Relaxed structures: GaAs/Al0.125Ga0.875As0.75P0.25 on GaAs(001)

Each layer is strained to the substrate's lattice, and an alloy is one quasirandom cell.

A superlattice of the two layers (Al4As43Ga44P5), relaxed in r2SCAN:
96
Lattice="7.9917 0 0 0 7.9917 0 0 0 33.6013" pbc="T T T"
Ga 3.999 4.041 0.699
Ga 7.988 4.001 0.72
Ga 3.998 7.948 0.703
Ga 7.989 7.987 0.723
As 2.003 4.006 2.119
As 5.988 4.007 2.124
As 2.003 7.982 2.122
As 5.988 7.98 2.125
Ga 2.006 1.999 3.521
Ga 5.986 1.999 3.523
Ga 1.997 5.993 3.542
Ga 5.995 5.993 3.545
As 0 1.998 4.93
As 3.996 1.998 4.943
As 0.001 5.993 4.952
As 3.995 5.994 4.95
Ga 0 0.005 6.353
Ga 3.996 0.002 6.356
Ga 0 3.991 6.353
Ga 3.996 3.994 6.356
As 1.998 0.002 7.764
As 5.994 0.002 7.764
As 1.998 3.994 7.765
As 5.994 3.994 7.765
Ga 1.998 1.998 9.175
Ga 5.994 1.998 9.176
Ga 1.998 5.994 9.173
Ga 5.994 5.994 9.173
As 0.001 1.998 10.586
As 3.996 1.998 10.588
As 0.001 5.994 10.585
As 3.996 5.994 10.587
Ga 0.001 0 11.997
Ga 3.996 0.001 12
Ga 0.001 3.996 11.996
Ga 3.996 3.995 12.001
As 1.997 0.001 13.41
As 5.996 0.002 13.408
As 1.995 3.994 13.411
As 5.997 3.994 13.407
Ga 1.992 1.998 14.824
Ga 6 1.999 14.821
Ga 1.997 5.994 14.818
Ga 5.996 5.993 14.813
As 3.998 1.994 16.227
As 7.99 1.996 16.248
As 4 5.997 16.223
As 7.989 5.996 16.226
Ga -0.001 4.009 17.647
Ga 3.997 3.997 17.626
Al 4.001 7.989 17.638
Ga 7.987 7.98 17.657
As 2.005 4.003 19.045
As 5.987 4.004 19.05
As 2.007 7.983 19.047
As 5.986 7.983 19.071
Al 1.994 1.996 20.434
Ga 5.997 2.009 20.459
Ga 2.04 5.992 20.472
Ga 5.953 5.982 20.491
As 3.984 2.007 21.837
P 3.987 5.984 21.837
As 0.012 2.007 21.86
As 0.009 5.985 21.857
Ga 3.952 4.04 23.218
Ga 3.993 7.946 23.179
Ga 0.048 3.999 23.285
Ga 0.001 7.988 23.252
P 2.024 4.005 24.615
As 5.972 4.003 24.612
As 2.023 7.984 24.62
As 5.967 7.983 24.618
Ga 2.053 2.046 25.974
Ga 5.937 2.003 26.013
Ga 2.046 5.946 25.988
Ga 5.943 5.988 26.023
As 0.008 2.007 27.359
P 3.985 2.009 27.363
As 0.006 5.986 27.358
P 3.986 5.982 27.364
Ga 3.995 3.996 28.691
Al 3.983 7.991 28.665
Ga 0 4.004 28.77
Ga 0.009 7.984 28.758
As 2.023 4.001 30.141
As 5.969 4.004 30.137
As 2.028 7.985 30.133
As 5.964 7.984 30.111
Al 2.009 1.994 31.526
Ga 5.982 1.992 31.519
Ga 2.056 5.995 31.561
Ga 5.935 5.999 31.555
As 3.997 1.996 32.939
As 7.99 1.997 32.916
P 3.997 5.997 32.936
As 7.989 5.996 32.91
